Relaxed structures from a DFT study of SOCl2 adsorbed on bare Co(0001)

They can include metastable forms and reference structures, such as a clean host or a free molecule. Learned potentials proposed many of the starting structures, and made any amorphous part.

The free adsorbate (2 Cl, 1 O and 1 S atoms), relaxed in r2SCAN+rVV10:
4
pbc="F F F"
S 0.367 -0.161 0.459
O 0.559 -1.394 -0.255
Cl -1.695 0.144 0.66
Cl 0.769 1.41 -0.864

A slab (2 Cl, 64 Co, 1 O and 1 S atoms, net moment 115.9 μB), relaxed in r2SCAN+rVV10 with the first 32 atoms held:
68
Lattice="9.8533 0 0 -4.9267 8.5332 0 0 0 27" pbc="T T F"
Co 0 1.422 5
Co 2.463 1.422 5
Co 4.927 1.422 5
Co 7.39 1.422 5
Co -1.232 3.555 5
Co 1.232 3.555 5
Co 3.695 3.555 5
Co 6.158 3.555 5
Co -2.463 5.689 5
Co 0 5.689 5
Co 2.463 5.689 5
Co 4.927 5.689 5
Co -3.695 7.822 5
Co -1.232 7.822 5
Co 1.232 7.822 5
Co 3.695 7.822 5
Co 1.232 0.711 7.001
Co 3.695 0.711 7.001
Co 6.158 0.711 7.001
Co 8.622 0.711 7.001
Co 0 2.844 7.001
Co 2.463 2.844 7.001
Co 4.927 2.844 7.001
Co 7.39 2.844 7.001
Co -1.232 4.978 7.001
Co 1.232 4.978 7.001
Co 3.695 4.978 7.001
Co 6.158 4.978 7.001
Co -2.463 7.111 7.001
Co 0 7.111 7.001
Co 2.463 7.111 7.001
Co 4.927 7.111 7.001
Co -0.028 1.434 9.048
Co 7.362 1.424 9.048
Co -1.249 3.566 9.032
Co 6.127 3.579 9.03
Co -0.026 5.72 9.039
Co 2.441 5.712 9.03
Co 2.441 1.443 9.082
Co 4.902 1.431 9.086
Co 1.203 3.561 9.053
Co 3.674 3.556 9.056
Co -2.495 5.705 9.07
Co 4.91 5.702 9.06
Co -3.719 7.844 9.069
Co -1.257 7.838 9.062
Co 1.209 7.84 9.076
Co 3.678 7.832 9.066
Co 7.341 2.88 10.918
Co -1.224 4.981 10.94
Co 1.203 4.975 10.931
Co 3.641 4.987 10.939
Co 1.243 0.707 11.032
Co 3.651 0.715 11.043
Co 6.152 0.747 11.041
Co 8.571 0.717 11.016
Co -0.034 2.906 11.04
Co 2.457 2.908 11.04
Co 4.948 2.867 11.039
Co 6.147 4.981 11.037
Co -2.473 7.125 11.024
Co -0.061 7.106 11.028
Co 2.473 7.089 11.009
Co 4.898 7.08 11
O -0.031 1.436 12.168
S 3.703 2.188 12.691
Cl 1.247 7.765 12.846
Cl 6.13 6.42 12.86

A slab (2 Cl, 64 Co, 1 O and 1 S atoms, net moment 116 μB), relaxed in r2SCAN+rVV10 with the first 32 atoms held:
68
Lattice="9.8533 0 0 -4.9267 8.5332 0 0 0 27" pbc="T T F"
Co 0 1.422 5
Co 2.463 1.422 5
Co 4.927 1.422 5
Co 7.39 1.422 5
Co -1.232 3.555 5
Co 1.232 3.555 5
Co 3.695 3.555 5
Co 6.158 3.555 5
Co -2.463 5.689 5
Co 0 5.689 5
Co 2.463 5.689 5
Co 4.927 5.689 5
Co -3.695 7.822 5
Co -1.232 7.822 5
Co 1.232 7.822 5
Co 3.695 7.822 5
Co 1.232 0.711 7.001
Co 3.695 0.711 7.001
Co 6.158 0.711 7.001
Co 8.622 0.711 7.001
Co 0 2.844 7.001
Co 2.463 2.844 7.001
Co 4.927 2.844 7.001
Co 7.39 2.844 7.001
Co -1.232 4.978 7.001
Co 1.232 4.978 7.001
Co 3.695 4.978 7.001
Co 6.158 4.978 7.001
Co -2.463 7.111 7.001
Co 0 7.111 7.001
Co 2.463 7.111 7.001
Co 4.927 7.111 7.001
Co 4.891 1.435 9.031
Co 7.367 1.441 9.041
Co 3.646 3.565 9.04
Co 6.122 3.586 9.044
Co -0.039 5.706 9.044
Co 2.437 5.726 9.045
Co 4.906 5.696 9.008
Co -0.029 1.424 9.113
Co 2.408 1.436 9.113
Co -1.246 3.578 9.05
Co 1.202 3.568 9.066
Co -2.501 5.71 9.096
Co -1.273 7.833 9.05
Co 1.216 7.836 9.072
Co 3.659 7.839 9.087
Co -3.708 7.865 9.073
Co 4.888 2.869 10.944
Co 7.361 2.867 10.927
Co 1.228 5.036 10.947
Co 3.681 5.003 10.93
Co -0.011 7.138 10.947
Co 4.953 7.064 10.933
Co 3.674 0.71 10.962
Co 6.086 0.757 10.953
Co -0.041 2.875 11.026
Co 2.455 2.867 11.026
Co -1.213 4.978 11.02
Co 6.114 4.965 11.046
Co 8.496 0.786 11.058
Co 2.418 7.136 11.127
Co -2.452 7.167 11.066
Co 1.151 0.719 11.236
O 3.031 8.28 12.651
S 4.717 8.013 12.801
Cl 1.274 2.55 12.924
Cl -2.42 5.649 12.869

A slab (2 Cl, 64 Co, 1 O and 1 S atoms, net moment 115.1 μB), relaxed in r2SCAN+rVV10 with the first 32 atoms held:
68
Lattice="9.8533 0 0 -4.9267 8.5332 0 0 0 27" pbc="T T F"
Co 0 1.422 5
Co 2.463 1.422 5
Co 4.927 1.422 5
Co 7.39 1.422 5
Co -1.232 3.555 5
Co 1.232 3.555 5
Co 3.695 3.555 5
Co 6.158 3.555 5
Co -2.463 5.689 5
Co 0 5.689 5
Co 2.463 5.689 5
Co 4.927 5.689 5
Co -3.695 7.822 5
Co -1.232 7.822 5
Co 1.232 7.822 5
Co 3.695 7.822 5
Co 1.232 0.711 7.001
Co 3.695 0.711 7.001
Co 6.158 0.711 7.001
Co 8.622 0.711 7.001
Co 0 2.844 7.001
Co 2.463 2.844 7.001
Co 4.927 2.844 7.001
Co 7.39 2.844 7.001
Co -1.232 4.978 7.001
Co 1.232 4.978 7.001
Co 3.695 4.978 7.001
Co 6.158 4.978 7.001
Co -2.463 7.111 7.001
Co 0 7.111 7.001
Co 2.463 7.111 7.001
Co 4.927 7.111 7.001
Co 3.654 3.57 9.044
Co 4.894 5.705 9.042
Co 1.196 7.84 9.046
Co -0.027 1.443 9.078
Co 2.42 1.435 9.116
Co 4.881 1.443 9.051
Co 7.356 1.453 9.053
Co -1.27 3.575 9.098
Co 1.191 3.57 9.061
Co 6.128 3.57 9.07
Co -2.494 5.703 9.062
Co -0.047 5.699 9.06
Co 2.424 5.706 9.054
Co -1.27 7.847 9.05
Co 3.655 7.842 9.053
Co -3.736 7.854 9.06
Co 3.721 0.694 11.043
Co 6.133 0.721 10.961
Co 8.571 0.701 10.959
Co 7.321 2.833 11.048
Co -0.002 2.854 11.028
Co 2.437 2.922 11.03
Co 4.903 2.868 10.968
Co 1.219 5.012 10.966
Co 3.663 4.997 10.971
Co 6.103 5.01 10.966
Co -2.492 7.124 10.956
Co -0.028 7.126 10.965
Co 2.419 7.128 10.979
Co 4.886 7.117 10.966
Co 1.147 0.689 11.088
Co -1.263 5.042 11.052
S 2.745 1.626 12.695
Cl -1.264 3.56 12.854
O 1.469 0.885 13.125
Cl 3.682 2.199 14.534

A slab (2 Cl, 64 Co, 1 O and 1 S atoms, net moment 104.5 μB), relaxed in rev-vdW-DF2 with the first 32 atoms held:
68
Lattice="9.8918 0 0 -4.9459 8.5665 0 0 0 27.1053" pbc="T T F"
Co 0 1.428 5.019
Co 2.473 1.428 5.019
Co 4.946 1.428 5.019
Co 7.419 1.428 5.019
Co -1.237 3.569 5.019
Co 1.237 3.569 5.019
Co 3.709 3.569 5.019
Co 6.182 3.569 5.019
Co -2.473 5.711 5.019
Co 0 5.711 5.019
Co 2.473 5.711 5.019
Co 4.946 5.711 5.019
Co -3.709 7.853 5.019
Co -1.237 7.853 5.019
Co 1.237 7.853 5.019
Co 3.709 7.853 5.019
Co 1.237 0.714 7.028
Co 3.709 0.714 7.028
Co 6.182 0.714 7.028
Co 8.656 0.714 7.028
Co 0 2.855 7.028
Co 2.473 2.855 7.028
Co 4.946 2.855 7.028
Co 7.419 2.855 7.028
Co -1.237 4.997 7.028
Co 1.237 4.997 7.028
Co 3.709 4.997 7.028
Co 6.182 4.997 7.028
Co -2.473 7.139 7.028
Co 0 7.139 7.028
Co 2.473 7.139 7.028
Co 4.946 7.139 7.028
Co 6.181 3.58 9.043
Co -0.004 1.427 9.065
Co 2.472 1.432 9.083
Co 4.952 1.424 9.081
Co 7.416 1.423 9.062
Co -1.235 3.562 9.057
Co 1.228 3.561 9.055
Co 3.712 3.559 9.062
Co -2.476 5.712 9.074
Co 0.001 5.718 9.054
Co 2.474 5.718 9.05
Co 4.956 5.711 9.066
Co -1.236 7.842 9.051
Co 3.714 7.847 9.074
Co -3.709 7.855 9.082
Co 1.237 7.851 9.077
Co 3.69 0.701 11.02
Co 8.627 0.705 11.039
Co 2.49 2.906 11.039
Co 4.973 2.865 11.034
Co 7.387 2.875 10.966
Co -1.216 4.987 10.976
Co 1.237 4.975 10.968
Co 3.69 4.997 10.974
Co 6.192 4.976 11.042
Co -2.455 7.145 11.03
Co -0.018 7.117 11.036
Co 2.494 7.113 11.028
Co 4.931 7.101 11.022
Co 1.273 0.703 11.074
Co 6.2 0.726 11.052
Co -0.01 2.911 11.066
O -0.034 1.444 12.184
S 3.739 2.146 12.666
Cl -3.7 6.415 12.86
Cl 1.274 7.763 12.866

A slab (2 Cl, 64 Co, 1 O and 1 S atoms, net moment 106.7 μB), relaxed in vdW-DF2 with the first 32 atoms held:
68
Lattice="10.2031 0 0 -5.1016 8.8362 0 0 0 27.9585" pbc="T T F"
Co 0 1.472 5.178
Co 2.55 1.472 5.178
Co 5.102 1.472 5.178
Co 7.652 1.472 5.178
Co -1.276 3.681 5.178
Co 1.276 3.681 5.178
Co 3.826 3.681 5.178
Co 6.377 3.681 5.178
Co -2.55 5.891 5.178
Co 0 5.891 5.178
Co 2.55 5.891 5.178
Co 5.102 5.891 5.178
Co -3.826 8.1 5.178
Co -1.276 8.1 5.178
Co 1.276 8.1 5.178
Co 3.826 8.1 5.178
Co 1.276 0.736 7.249
Co 3.826 0.736 7.249
Co 6.377 0.736 7.249
Co 8.928 0.736 7.249
Co 0 2.945 7.249
Co 2.55 2.945 7.249
Co 5.102 2.945 7.249
Co 7.652 2.945 7.249
Co -1.276 5.155 7.249
Co 1.276 5.155 7.249
Co 3.826 5.155 7.249
Co 6.377 5.155 7.249
Co -2.55 7.363 7.249
Co 0 7.363 7.249
Co 2.55 7.363 7.249
Co 5.102 7.363 7.249
Co 0 1.468 9.337
Co 7.654 1.462 9.345
Co -1.266 3.67 9.339
Co 1.273 3.664 9.346
Co 3.835 3.66 9.348
Co 6.375 3.689 9.326
Co 0.006 5.9 9.338
Co 2.556 5.898 9.329
Co -1.27 8.089 9.346
Co 2.556 1.476 9.381
Co 5.112 1.464 9.38
Co -2.551 5.888 9.366
Co 5.12 5.887 9.35
Co -3.821 8.098 9.369
Co 1.282 8.094 9.37
Co 3.837 8.09 9.37
Co 7.62 2.968 11.294
Co -1.242 5.139 11.309
Co 1.279 5.128 11.299
Co 3.804 5.155 11.294
Co 1.331 0.703 11.402
Co 3.805 0.718 11.387
Co 8.893 0.723 11.385
Co 6.411 0.751 11.391
Co -0.008 3.019 11.421
Co 2.581 3.013 11.411
Co 5.147 2.955 11.402
Co 6.393 5.123 11.396
Co -0.026 7.334 11.389
Co 2.585 7.322 11.382
Co 5.086 7.308 11.368
Co -2.519 7.366 11.383
O -0.01 1.479 12.512
S 3.874 2.211 13.073
Cl 6.386 6.609 13.312
Cl 1.326 7.995 13.313

The free adsorbate (2 Cl, 1 O and 1 S atoms), relaxed in rev-vdW-DF2:
4
pbc="F F F"
S 0.375 -0.191 0.446
O 0.529 -1.408 -0.328
Cl -1.7 0.152 0.711
Cl 0.797 1.447 -0.829

The free adsorbate (2 Cl, 1 O and 1 S atoms), relaxed in vdW-DF2:
4
pbc="F F F"
S 0.378 -0.174 0.464
O 0.576 -1.429 -0.256
Cl -1.765 0.14 0.692
Cl 0.811 1.463 -0.9
